Relaxed structures: amorphous SiO2/HfO2 with an oxide layer of 50% Mo and 50% V

Each slab has the added oxide between SiO2 below and HfO2 above. Learned potentials melted, quenched and relaxed it. DFT then relaxed only its middle, for up to 12 steps.

A slab (Hf24Mo4O118Si24V4), relaxed in r2SCAN:
174
Lattice="10.5 0 0 0 10.5 0 0 0 30" pbc="T T F"
O 7.592 0.254 5.031
O 5.003 0.852 5.021
O 8.409 8.034 5.036
O 2.281 0.068 5.307
O 10.147 10.115 5.257
O 7.334 5.437 5.408
O 4.732 4.597 5.471
O 6.743 2.852 5.576
Si 8.635 9.6 5.558
Si 6.46 1.243 5.691
O 2.041 4.934 5.744
Si 3.574 0.929 5.819
O 3.147 2.494 5.774
O 9.927 5.965 5.841
Si 8.407 6.592 5.866
Si 6.264 4.363 6.026
Si 3.355 4.049 6.159
Si 0.918 10.482 6.205
Si 0.693 5.272 6.612
O 0.814 1.424 6.928
O 8.428 9.501 7.168
O 3.861 0.274 7.295
O 6.341 0.931 7.284
O 0.218 3.897 7.277
O 7.872 6.981 7.358
O 0.94 9.397 7.409
O 5.873 8.886 7.474
O 6.105 4.55 7.658
O 3.555 4.084 7.785
O 1.153 6.205 7.84
Si 7.405 8.448 7.863
Si 5.293 10.36 7.936
Si 0.314 2.493 8.018
O 9.287 2.164 8.411
Si 4.897 4.13 8.698
Si 0.536 9.456 8.991
Si 1.064 6.663 9.334
O 1.213 2.465 9.4
O 9.766 10.361 9.435
O 5.378 2.819 9.494
O 0.14 7.969 9.468
O 7.547 8.343 9.474
O 5.222 10.44 9.523
O 2.59 7.024 9.717
Si 9.063 1.29 9.755
O 1.878 9.908 9.781
O 4.502 5.147 9.909
O 7.516 1.435 10.1
O 0.397 5.484 10.19
O 5.144 7.586 10.151
Si 3.949 6.563 10.438
Si 6.394 2.443 10.71
Si 6.628 7.895 10.733
Si 0.897 2.263 11.02
O 9.822 1.889 11.055
Si 5.311 10.395 11.142
Si 2.281 10.073 11.341
O 6.942 3.812 11.401
O 7.178 6.553 11.486
O 6.405 9.271 11.595
O 1.773 1.077 11.697
O 5.623 1.4 11.698
Si 0.265 5.057 11.74
O 3.85 9.974 11.664
O 1.065 3.644 11.862
O 3.512 6.639 12.014
O 9.21 4.942 12.112
O 1.696 8.757 12.136
Si 7.602 5.115 12.167
O 0.971 6.219 12.629
Si 2.168 7.3 12.668
O 7.183 5.094 13.735
O 0.22 1.202 14.193
O 2.559 7.469 14.249
O 6.755 8.448 14.243
O 0.337 9.118 15.139
O 4.972 3.679 15.159
O 5.359 0.062 15.297
O 4.82 6.393 15.283
V 6.776 9.637 15.301
O 8.312 0.076 15.369
Mo 10.187 0.165 15.422
Hf 6.399 4.953 15.499
Mo 3.36 7.186 15.834
O 3.44 8.841 16.413
Hf 4 2.886 16.629
O 2.141 6.094 16.584
O 3.188 1.032 16.8
O 7.321 3.569 16.818
O 6.885 6.408 16.946
O 6.378 8.976 16.93
O 0.317 0.781 17.031
O 1.96 3.237 17.141
O 5.554 1.662 17.441
Hf 4.684 10.222 17.404
O 10.352 4.887 17.525
V 1.417 4.806 17.673
O 4.442 7.021 17.75
O 4.355 4.316 17.888
V 6.999 2.466 18.089
Mo 6.075 7.427 18.193
Hf 1.815 1.136 18.359
O 7.981 1.121 18.428
O 8.158 8.171 18.784
O 3.377 10.355 19.034
O 5.476 9.104 19.125
O 1.901 5.204 19.312
O 6.091 3.133 19.432
O 0.515 2.305 19.511
O 0.769 10.289 19.481
O 8.661 3.171 19.591
O 6.311 6.401 19.665
O 3.003 2.536 19.761
O 9.076 5.967 19.787
Hf 4.039 4.252 19.865
Hf 9.421 1.107 20.047
Mo 8.91 7.861 20.306
V 9.132 4.471 20.569
O 3.815 6.199 20.59
O 0.27 7.594 20.779
O 9.28 9.589 20.78
Hf 4.331 9.856 20.841
O 5.338 0.963 21.241
Hf 1.879 6.22 21.183
Hf 1.563 2.534 21.256
O 0.161 4.327 21.302
Hf 6.469 2.532 21.376
Hf 0.958 9.657 21.366
O 5.299 4.295 21.498
O 8.086 1.367 21.573
Hf 5.668 6.422 21.587
O 2.65 0.58 21.673
O 0.158 1.06 21.718
O 7.801 7.529 21.662
O 2.499 8.179 21.698
O 5.138 8.246 21.703
O 2.618 4.321 21.772
O 7.916 4.417 21.791
O 1.465 2.679 23.42
O 6.714 2.682 23.431
O 1.463 6.183 23.424
O 6.71 6.184 23.437
O 1.461 9.674 23.42
O 6.708 9.678 23.433
O 3.994 2.678 23.621
O 9.241 2.68 23.625
O 3.993 6.178 23.618
O 9.239 6.18 23.625
O 3.99 9.675 23.627
O 9.237 9.675 23.629
Hf 2.881 0.926 23.904
Hf 8.129 0.927 23.915
Hf 2.879 4.427 23.903
Hf 8.127 4.428 23.918
Hf 2.876 7.926 23.906
Hf 8.123 7.928 23.92
Hf 0.219 2.676 25.009
Hf 5.464 2.676 25.015
Hf 0.213 6.176 25.011
Hf 5.458 6.177 25.018
Hf 0.217 9.674 25.01
Hf 5.462 9.675 25.018
O 1.512 0.924 25.374
O 4.317 0.928 25.437
O 6.759 0.929 25.386
O 9.572 0.928 25.438
O 1.512 4.423 25.377
O 4.315 4.43 25.435
O 6.758 4.425 25.392
O 9.571 4.43 25.439
O 1.512 7.929 25.384
O 4.315 7.924 25.437
O 6.758 7.932 25.398
O 9.57 7.924 25.442

A slab (Hf24Mo4O118Si24V4), relaxed in r2SCAN:
174
Lattice="10.5 0 0 0 10.5 0 0 0 31" pbc="T T F"
O 1.678 7.81 5.478
O 2.26 10.498 5.711
O 1.025 2.388 5.92
O 9.948 6.637 5.943
O 1.518 5.007 5.976
O 4.038 8.484 6.13
O 7.526 5.428 6.249
Si 2.509 8.99 6.236
Si 1.042 6.544 6.26
Si 2.102 1.363 6.586
O 3.497 2.172 6.576
O 5.216 6.1 6.611
O 5.687 0.768 6.736
O 5.747 3.474 6.651
Si 0.705 3.779 6.695
O 9.637 4.157 6.669
Si 9.001 5.64 6.798
Si 6.244 4.941 7.096
Si 4.938 7.596 7.138
Si 4.978 2.168 7.19
O 6.199 8.6 7.411
O 2.074 9.091 7.789
O 1.365 6.654 7.859
Si 6.011 10.142 7.877
O 1.629 1.094 8.134
O 0.963 3.523 8.298
O 8.922 6.267 8.289
O 7.383 0.137 8.545
O 4.189 7.248 8.507
O 9.574 1.588 8.594
O 6.573 4.87 8.704
O 4.911 2.234 8.833
Si 1.471 7.997 8.784
Si 0.591 2.062 8.938
O 4.709 10.22 8.903
O 10.448 8.305 9.211
Si 8.236 1.189 9.413
O 7.463 2.569 9.628
Si 9.481 7.035 9.601
Si 4.601 1.015 9.892
Si 6.931 4.019 10.045
Si 3.89 7.371 10.093
O 2.337 7.827 10.129
O 0.875 2.167 10.506
O 8.281 7.65 10.52
O 10.27 5.939 10.56
O 3.202 1.105 10.714
O 8.708 0.457 10.752
O 4.083 5.964 10.818
O 8.09 4.673 10.947
O 5.729 0.962 11.031
O 5.67 3.923 11.035
O 4.781 8.406 10.957
O 3.06 3.673 11.139
Si 2.282 2.292 11.315
Si 4.317 4.581 11.587
Si 9.393 5.199 11.732
Si 8.233 7.77 12.153
Si 8.701 0.211 12.325
O 10.078 3.927 12.511
Si 5.208 8.454 12.522
O 8.989 9.142 12.62
Si 5.762 0.898 12.67
O 8.94 6.415 12.735
O 6.707 7.877 12.654
O 1.723 2.273 12.838
O 7.343 0.722 12.995
O 9.894 1.127 12.965
O 5.059 9.965 13.054
Si 0.166 2.576 13.186
O 4.395 4.816 13.209
O 1.858 5.869 13.337
O 5.143 2.18 13.372
O 4.222 7.499 13.401
Mo 3.194 6.208 14.274
O 0.077 2.537 14.822
Hf 5.191 3.558 14.945
O 0.694 9.778 14.876
O 6.611 4.767 15.316
Mo 10.218 0.771 15.413
O 8.526 0.408 15.461
O 3.475 4.887 15.513
O 2.481 7.446 15.466
O 6.486 1.955 15.631
O 3.57 2.201 15.846
O 4.775 10.428 15.855
V 1.566 8.818 16.15
O 8.896 4.421 16.674
Mo 6.813 0.722 16.791
V 3.779 0.807 16.799
O 6.94 9.36 16.79
O 0.142 0.879 17.018
O 5.515 6.755 17.032
O 2.514 10.037 16.962
O 5.169 3.829 17.174
O 1.162 4.256 17.17
O 0.516 8.285 17.206
Hf 6.923 4.962 17.358
Hf 3.165 3.812 17.542
O 8.043 6.824 17.658
V 6.674 7.834 17.707
O 5.29 1.04 17.927
O 7.95 1.447 17.867
Mo 10.061 4.175 17.997
O 2.769 1.961 18.226
O 10.164 2.589 18.778
O 7.953 4.037 18.917
O 3.295 4.653 19.256
O 10.308 5.328 19.34
O 6.169 5.6 19.406
O 6.252 8.139 19.428
O 3.402 10.333 19.742
O 7.022 0.095 19.75
O 10.436 0.357 19.874
O 3.678 7.316 19.869
Hf 1.822 1.324 20.002
Hf 8.594 1.494 20
Hf 5.142 1.097 20.085
V 5.157 6.793 20.34
O 6.515 2.487 20.547
O 3.704 2.284 20.793
Hf 7.167 4.345 20.826
O 1.336 3.062 20.865
O 8.775 8.267 20.977
O 1.491 8.226 21.084
O 8.939 3.042 21.174
Hf 3.165 4.18 21.173
Hf 7.081 9.214 21.221
Hf 10.387 4.506 21.262
Hf 3.256 9.043 21.266
Hf 10.395 9.341 21.268
O 5.061 5.28 21.561
O 1.78 0.185 21.725
O 8.608 0.247 21.714
O 8.632 5.494 21.697
O 5.336 7.911 21.664
O 5.197 10.476 21.703
O 1.659 5.422 21.758
O 10.416 9.48 23.349
O 3.414 4.224 23.362
O 6.916 4.224 23.363
O 10.416 4.226 23.365
O 3.416 9.474 23.351
O 6.913 9.477 23.351
O 3.415 1.5 23.545
O 6.915 1.501 23.549
O 10.415 1.505 23.547
O 10.416 6.751 23.545
O 3.416 6.748 23.556
O 6.917 6.749 23.555
Hf 1.664 0.386 23.833
Hf 5.164 0.385 23.831
Hf 8.665 0.387 23.832
Hf 1.665 5.634 23.846
Hf 5.165 5.634 23.847
Hf 8.666 5.633 23.847
Hf 3.415 2.966 24.941
Hf 6.915 2.966 24.943
Hf 10.416 2.967 24.945
Hf 3.416 8.223 24.938
Hf 6.917 8.223 24.938
Hf 10.416 8.221 24.932
O 1.667 4.26 25.318
O 5.164 4.26 25.316
O 8.664 4.26 25.319
O 1.664 9.512 25.304
O 5.163 9.513 25.305
O 8.662 9.513 25.301
O 1.665 1.817 25.364
O 5.164 1.818 25.362
O 8.665 1.818 25.365
O 1.661 7.072 25.367
O 5.166 7.073 25.37
O 8.669 7.074 25.367

A slab (Hf24Mo4O118Si24V4), relaxed in r2SCAN:
174
Lattice="10.5 0 0 0 10.5 0 0 0 31" pbc="T T F"
O 0.426 2.668 5.424
O 3.056 2.138 5.546
O 5.72 2.302 5.489
O 8.345 2.953 5.576
O 6.562 4.777 6.054
Si 6.883 3.196 6.184
Si 4.426 1.811 6.337
Si 9.728 3.36 6.284
Si 1.737 2.535 6.379
O 10.031 4.957 6.409
O 4.343 6.039 6.379
O 3.531 8.483 6.457
O 1.696 6.511 6.557
O 4.562 0.267 6.713
Si 3.181 6.99 6.959
O 1.871 3.975 7.148
Si 5.746 5.693 7.103
Si 0.891 5.282 7.249
O 1.403 1.349 7.456
O 6.633 6.939 7.591
Si 4.098 9.515 7.58
O 4.299 2.592 7.76
O 6.863 2.815 7.779
O 9.836 2.84 7.839
O 9.449 0.381 8.313
Si 0.095 1.511 8.411
O 5.412 4.876 8.464
O 5.341 8.984 8.469
Si 5.512 3.273 8.579
O 3.284 7.019 8.593
O 7.892 8.933 8.641
O 2.936 9.624 8.731
O 0.522 5.616 8.788
Si 6.588 8.017 8.795
Si 8.377 10.278 9.316
O 7.136 0.743 9.565
Si 2.922 8.256 9.622
O 0.727 1.687 9.884
O 5.598 2.776 10.098
Si 10.216 5.471 10.23
O 8.777 6.249 10.207
O 6.47 7.338 10.238
O 1.47 8.245 10.334
Si 6.109 1.342 10.649
O 4.869 0.34 10.828
O 3.991 8.134 10.815
O 9.107 9.964 10.757
O 9.856 4.003 10.854
Si 7.569 6.671 11.205
Si 1.536 1.789 11.28
O 0.55 6.176 11.422
O 2.586 3.041 11.463
O 2.359 0.419 11.579
Si 1.164 7.601 11.795
O 6.878 1.49 12.024
Si 3.892 0.352 12.135
O 6.974 5.512 12.133
O 8.033 7.922 12.207
V 9.076 9.284 12.336
O 0.398 1.958 12.427
Si 3.932 7.997 12.433
V 9.877 3.388 12.573
O 4.676 4.35 12.64
O 0.133 8.613 12.589
Si 3.567 3.187 12.8
O 2.436 7.457 12.753
O 4.233 1.702 12.948
O 5.02 6.981 12.982
O 4.135 9.508 12.995
Si 5.688 5.508 13.194
O 8.539 0.043 13.352
Si 7.591 1.43 13.457
O 8.484 2.779 13.471
O 0.039 4.475 13.476
O 2.693 3.432 14.104
O 6.596 1.233 14.675
O 6.146 5.344 14.696
O 10.132 9.904 15.436
O 1.243 1.655 15.482
Si 2.272 2.92 15.58
O 7.352 7.472 16.045
O 8.792 1.639 16.21
O 1.42 4.172 16.208
O 1.613 7.746 16.178
V 7.198 1.197 16.402
O 3.518 2.61 16.54
O 8.168 4.763 16.481
Mo 6.849 5.784 16.504
Mo 0.144 0.524 16.592
O 7.109 10.118 17.015
O 6.273 2.271 17.317
O 5.416 4.938 17.298
O 1.555 10.085 17.332
O 9.892 7.785 17.684
Mo 1.167 8.21 17.74
O 0.354 2.372 17.832
Hf 8.017 8.431 17.82
O 9.585 0.033 18.022
Mo 0.951 3.987 18.006
Hf 4.62 3.28 18.088
O 10.19 5.199 18.213
O 7.112 6.651 18.374
O 2.738 4.315 18.486
O 2.197 7.119 18.673
O 4.873 1.916 19.694
O 0.683 9.101 19.703
O 8.135 9.085 19.703
O 7.573 1.126 19.934
O 4.754 4.428 19.905
O 4.658 6.921 19.925
O 5.169 9.803 19.868
O 0.85 3.88 20.005
O 7.929 4.176 19.972
Hf 9.811 0.152 20.099
O 0.936 1.18 20.113
Hf 2.983 5.801 20.226
Hf 9.767 5.299 20.299
Hf 6.407 5.787 20.342
V 6.007 0.7 20.435
O 0.752 6.512 20.806
O 8.377 6.62 20.82
Hf 4.553 8.474 21.405
Hf 0.956 2.555 21.524
Hf 7.918 2.921 21.546
Hf 4.421 3.096 21.541
Hf 1.246 8.388 21.496
O 9.507 1.66 21.606
O 2.941 7.24 21.637
Hf 7.899 8.396 21.573
O 2.844 2.002 21.774
O 6.211 7.262 21.766
O 6.103 1.846 21.876
O 2.959 4.588 21.876
O 9.783 9.414 21.888
O 2.83 9.642 21.939
O 6.359 9.817 21.942
O 9.701 4.231 21.993
O 6.307 4.458 21.982
O 1.038 3.274 23.631
O 4.54 3.275 23.628
O 8.048 3.272 23.632
O 1.037 8.526 23.621
O 4.539 8.527 23.621
O 8.043 8.521 23.623
O 8.041 0.549 23.813
O 1.037 0.553 23.815
O 4.542 0.553 23.817
O 1.036 5.8 23.823
O 4.537 5.799 23.825
O 8.04 5.799 23.824
Hf 2.785 4.685 24.114
Hf 6.288 4.687 24.115
Hf 9.788 4.682 24.118
Hf 2.788 9.938 24.101
Hf 6.29 9.936 24.105
Hf 9.789 9.932 24.101
Hf 1.038 2.018 25.211
Hf 4.541 2.021 25.21
Hf 8.041 2.015 25.21
Hf 1.036 7.274 25.207
Hf 4.536 7.275 25.208
Hf 8.039 7.272 25.21
O 2.788 0.871 25.63
O 6.293 0.871 25.633
O 9.787 0.866 25.631
O 2.79 3.312 25.585
O 6.288 3.313 25.585
O 9.789 3.309 25.593
O 2.785 6.125 25.638
O 6.288 6.127 25.637
O 9.786 6.123 25.641
O 2.785 8.566 25.574
O 6.285 8.567 25.58
O 9.788 8.564 25.579

A slab (Hf24Mo4O118Si24V4), relaxed in r2SCAN:
174
Lattice="10.5 0 0 0 10.5 0 0 0 31" pbc="T T F"
O 8.34 2.939 5.374
O 9.342 5.638 5.614
O 2.795 9.296 5.805
O 0.24 7.899 5.938
O 4.373 0.968 5.962
O 0.444 3.66 5.973
Si 9.357 4.074 6.06
O 2.63 5.498 6.079
O 7.881 7.636 6.335
O 5.598 9.187 6.385
O 5.832 3.13 6.503
Si 9.432 7.019 6.481
Si 4.148 9.952 6.51
O 2.979 3.093 6.579
Si 1.805 4.212 6.704
O 5.072 6.774 6.672
Si 1.552 8.604 6.677
Si 4.413 2.364 6.811
Si 7.42 2.819 6.783
Si 6.339 7.835 6.949
Si 3.541 6.37 7.127
O 8.438 3.956 7.458
O 2.469 7.542 7.542
O 0.802 9.751 7.541
O 7.462 1.465 7.716
O 9.897 6.681 8.022
O 3.784 10.035 8.102
O 1.189 4.68 8.161
O 4.423 2.023 8.399
O 3.766 5.393 8.402
O 6.7 7.83 8.526
Si 0.62 0.262 8.78
O 9.77 1.144 8.767
O 1.883 1.278 8.781
Si 3.447 0.871 8.964
Si 0.252 5.694 9.022
Si 8.202 1.289 9.17
O 9.667 4.864 9.909
Si 4.323 5.307 9.927
O 5.871 5.77 9.875
O 7.728 2.633 9.95
Si 6.592 7.219 10.018
O 1.067 6.526 10.143
O 0.73 9.828 10.096
O 7.972 0.079 10.238
O 3.799 0.522 10.471
O 4.134 3.802 10.522
O 8.043 6.856 10.598
O 5.886 8.26 11.047
Si 8.842 5.555 11.126
O 3.714 6.301 11.067
Si 7.526 2.924 11.534
Si 0.77 9.663 11.695
Si 8.367 0.204 11.844
Si 0.843 6.625 11.765
O 7.961 4.433 11.863
Si 3.481 0.494 12.044
O 6.011 2.758 12.033
Si 4.492 3.27 12.034
O 9.865 6.172 12.201
O 1.098 8.162 12.152
O 9.806 10.09 12.225
O 1.952 0.06 12.343
O 8.407 1.775 12.269
Si 5.878 9.038 12.48
O 3.614 2.022 12.559
O 1.807 5.642 12.604
Si 3.401 5.893 12.624
O 7.196 9.959 12.629
O 4.546 9.953 12.661
O 4.219 4.54 13.009
O 3.696 7.045 13.688
O 5.988 8.04 13.743
O 0.817 2.288 13.85
O 9.42 0.497 15.034
Mo 4.786 7.616 15.171
Mo 0.426 1.503 15.275
O 4.736 1.056 15.597
O 3.933 8.95 15.774
O 1.831 0.46 15.887
O 7.384 2.139 16.051
O 4.217 6.143 16.073
V 8.097 0.69 16.324
O 5.502 3.722 16.299
O 6.307 7.609 16.262
O 0.11 2.74 16.495
O 6.93 9.986 16.595
Mo 3.479 1.051 16.701
O 3.076 2.788 16.942
Hf 3.957 4.619 17.318
O 2.038 5.66 17.458
V 6.571 3.269 17.561
O 8.957 0.877 17.741
O 8.174 3.815 17.903
Mo 6.83 8.473 17.888
O 8.4 7.923 18.127
O 4.015 0.42 18.24
O 6.199 1.917 18.502
Hf 9.744 2.717 18.469
O 5.584 4.479 18.592
O 5.635 7.384 18.769
O 0.794 1.231 18.99
V 1.689 5.28 19.038
O 0.348 4.231 19.071
O 3.141 4.39 19.291
O 6.598 9.726 19.252
Hf 5.442 0.806 20.107
O 1.548 6.667 20.095
O 9.354 2.092 20.348
V 0.351 0.739 20.506
O 9.381 6.622 20.514
O 4.268 2.459 20.619
Hf 5.192 4.434 20.634
O 9.54 9.791 20.576
O 4.081 6.262 20.703
O 4.393 9.626 20.669
O 1.487 9.783 20.709
Hf 5.409 7.769 20.77
Hf 0.176 8.045 20.947
O 6.763 3.339 21.108
O 6.52 5.935 21.063
O 6.855 0.743 21.564
O 1.273 1.657 21.595
O 1.749 4.419 21.916
O 6.988 8.205 21.921
Hf 8.299 2.648 22.026
Hf 8.215 6.303 22.009
Hf 2.906 2.761 22.131
Hf 2.679 6.122 22.126
Hf 2.973 9.57 22.137
Hf 8.159 9.825 22.1
O 1.61 7.858 22.369
O 9.037 4.453 22.535
O 4.218 4.405 22.56
O 4.17 7.949 22.595
O 9.435 8.03 22.618
O 3.77 0.881 22.656
O 9.334 0.923 22.671
O 2.9 2.69 24.247
O 8.152 2.69 24.238
O 2.901 6.189 24.249
O 8.153 6.189 24.238
O 2.9 9.692 24.248
O 8.151 9.691 24.238
O 0.179 2.687 24.438
O 5.426 2.685 24.443
O 0.18 6.187 24.436
O 5.426 6.185 24.441
O 0.178 9.685 24.439
O 5.426 9.685 24.443
Hf 4.313 0.936 24.735
Hf 9.565 0.936 24.723
Hf 4.313 4.435 24.734
Hf 9.565 4.436 24.723
Hf 4.314 7.935 24.733
Hf 9.566 7.935 24.722
Hf 1.648 2.685 25.831
Hf 6.902 2.685 25.825
Hf 1.648 6.185 25.83
Hf 6.902 6.184 25.824
Hf 1.648 9.685 25.831
Hf 6.902 9.684 25.825
O 2.942 0.939 26.207
O 8.195 0.938 26.195
O 2.942 4.436 26.206
O 8.195 4.438 26.193
O 2.943 7.938 26.204
O 8.194 7.937 26.192
O 0.502 0.936 26.251
O 5.755 0.935 26.256
O 0.501 4.437 26.252
O 5.755 4.435 26.256
O 0.501 7.934 26.253
O 5.755 7.934 26.256

A slab (Hf24Mo4O118Si24V4), relaxed in r2SCAN:
174
Lattice="10.5 0 0 0 10.5 0 0 0 30" pbc="T T F"
O 9.453 3.037 5.042
O 6.88 1.986 5.052
O 0.9 5.006 5.146
O 8.8 5.603 5.266
O 7.811 8.13 5.287
O 8.746 0.333 5.425
O 3.539 5.602 5.443
O 6.226 5.941 5.545
Si 8.409 1.913 5.628
O 4.389 0.881 5.705
Si 9.922 4.499 5.662
O 1.839 7.519 5.656
O 4.967 3.49 5.751
Si 2.026 5.938 5.909
Si 7.684 6.596 5.888
Si 5.539 1.998 5.975
O 10.185 8.838 5.975
Si 8.664 9.329 6.035
O 2.057 10.131 5.957
Si 4.941 5.082 6.062
Si 1.22 8.806 6.399
Si 3.386 0.126 6.746
O 8.416 2.32 7.199
O 10.035 4.465 7.291
O 3.985 9.291 7.432
O 5.978 1.661 7.521
O 1.813 5.718 7.51
O 7.998 6.759 7.503
O 8.048 9.364 7.556
O 4.933 5.23 7.665
O 3.024 1.074 7.989
O 1.264 8.725 8.02
O 1.68 3.224 8.088
Si 0.859 4.606 8.205
O 5.887 7.891 8.214
Si 7.259 2.281 8.315
Si 7.469 8.053 8.355
Si 4.512 8.521 8.733
Si 2.799 2.382 8.872
O 6.76 3.714 8.889
Si 5.269 4.352 8.97
O 4.174 3.179 9.097
O 10.124 10.416 9.213
O 3.573 7.303 9.267
Si 0.728 9.241 9.43
O 7.857 1.408 9.517
O 0.503 4.904 9.752
O 7.782 8.176 9.935
O 4.826 9.448 10.037
Si 9.161 0.772 10.215
O 5.149 5.349 10.231
O 2.232 2.033 10.325
O 0.083 8.006 10.256
O 1.944 9.783 10.362
Si 3.933 6.369 10.56
O 10.094 1.9 10.886
O 2.674 5.51 11.046
Si 1.143 5.046 11.247
Si 7.872 8.845 11.423
O 8.577 10.295 11.353
Si 1.096 2.112 11.459
Si 4.842 8.941 11.591
O 4.423 7.378 11.716
Si 10.485 7.72 11.857
O 1.104 3.627 12.04
Si 2.066 9.914 11.984
O 0.339 6.165 12.092
O 6.394 9.025 12.094
O 8.93 7.96 12.305
O 3.651 9.757 12.377
O 1.496 0.873 12.455
O 1.079 8.73 12.572
O 5.752 1.213 13.601
O 9.262 1.881 14.069
O 1.848 5.355 14.461
O 5.71 7.042 14.645
O 3.527 1.993 15.026
O 10.429 10.303 15.087
Mo 5.162 1.372 15.157
O 1.003 2.43 15.331
O 0.674 7.524 15.394
O 2.583 9.533 15.373
V 9.907 1.619 15.467
O 7.733 8.393 15.82
O 5.16 10.238 15.933
V 6.551 7.068 15.966
Mo 0.942 9.109 15.96
O 6.223 2.65 16.055
Mo 2.093 5.601 16.099
O 7.142 5.373 16.296
O 8.958 3.112 16.354
O 8.508 0.562 16.513
O 3.028 4.034 16.549
O 3.175 7.016 16.455
Mo 2.218 2.309 16.831
V 7.448 3.7 16.752
Hf 3.818 8.997 16.959
O 0.68 5.173 17.132
V 8.351 9.487 17.055
O 5.541 7.791 17.201
O 3.275 1.054 17.344
O 0.688 1.183 17.326
O 9.89 8.785 17.343
O 1.823 9.027 17.714
O 7.263 3.646 18.425
O 7.46 9.454 18.525
O 1.835 3.048 18.59
O 4.385 9.505 18.856
O 4.602 3.332 19.068
O 7.076 6.486 19.144
O 9.793 6.543 19.115
O 9.837 3.115 19.203
O 1.784 6.558 19.158
Hf 0.475 1.443 19.34
Hf 0.585 4.867 19.296
O 4.557 6.491 19.261
Hf 0.533 8.203 19.313
Hf 5.914 8.127 19.406
O 10.099 10.124 19.395
Hf 5.798 4.843 19.54
O 2.197 1.132 20.291
O 7.484 1.268 20.437
Hf 3.412 2.954 20.538
O 2.122 8.542 20.591
Hf 8.452 2.976 20.686
O 2.11 4.622 20.657
Hf 3.142 6.536 20.658
Hf 8.493 6.517 20.66
Hf 3.507 10.075 20.663
Hf 8.508 10.098 20.675
O 7.351 8.394 20.837
O 7.303 4.654 20.894
O 9.881 4.876 21.078
O 9.886 8.202 21.087
O 4.671 8.302 21.124
O 4.558 1.28 21.157
O 9.917 1.396 21.166
O 4.587 4.794 21.18
O 3.465 3.045 22.779
O 8.714 3.041 22.77
O 3.465 6.545 22.777
O 8.713 6.544 22.77
O 3.466 10.048 22.778
O 8.715 10.045 22.774
O 0.745 3.047 22.966
O 5.994 3.048 22.972
O 0.744 6.545 22.97
O 5.994 6.549 22.977
O 0.746 10.044 22.969
O 5.996 10.05 22.973
Hf 4.88 1.298 23.261
Hf 10.13 1.295 23.251
Hf 4.882 4.798 23.262
Hf 10.132 4.794 23.252
Hf 4.883 8.299 23.26
Hf 10.132 8.295 23.254
Hf 2.216 3.045 24.361
Hf 7.47 3.045 24.359
Hf 2.219 6.544 24.362
Hf 7.472 6.545 24.362
Hf 2.218 10.045 24.361
Hf 7.469 10.047 24.361
O 3.516 1.295 24.738
O 8.768 1.296 24.73
O 3.517 4.796 24.737
O 8.768 4.793 24.727
O 3.516 8.295 24.734
O 8.768 8.29 24.73
O 1.073 1.298 24.777
O 6.325 1.299 24.786
O 1.073 4.795 24.783
O 6.327 4.796 24.788
O 1.074 8.296 24.784
O 6.326 8.301 24.788
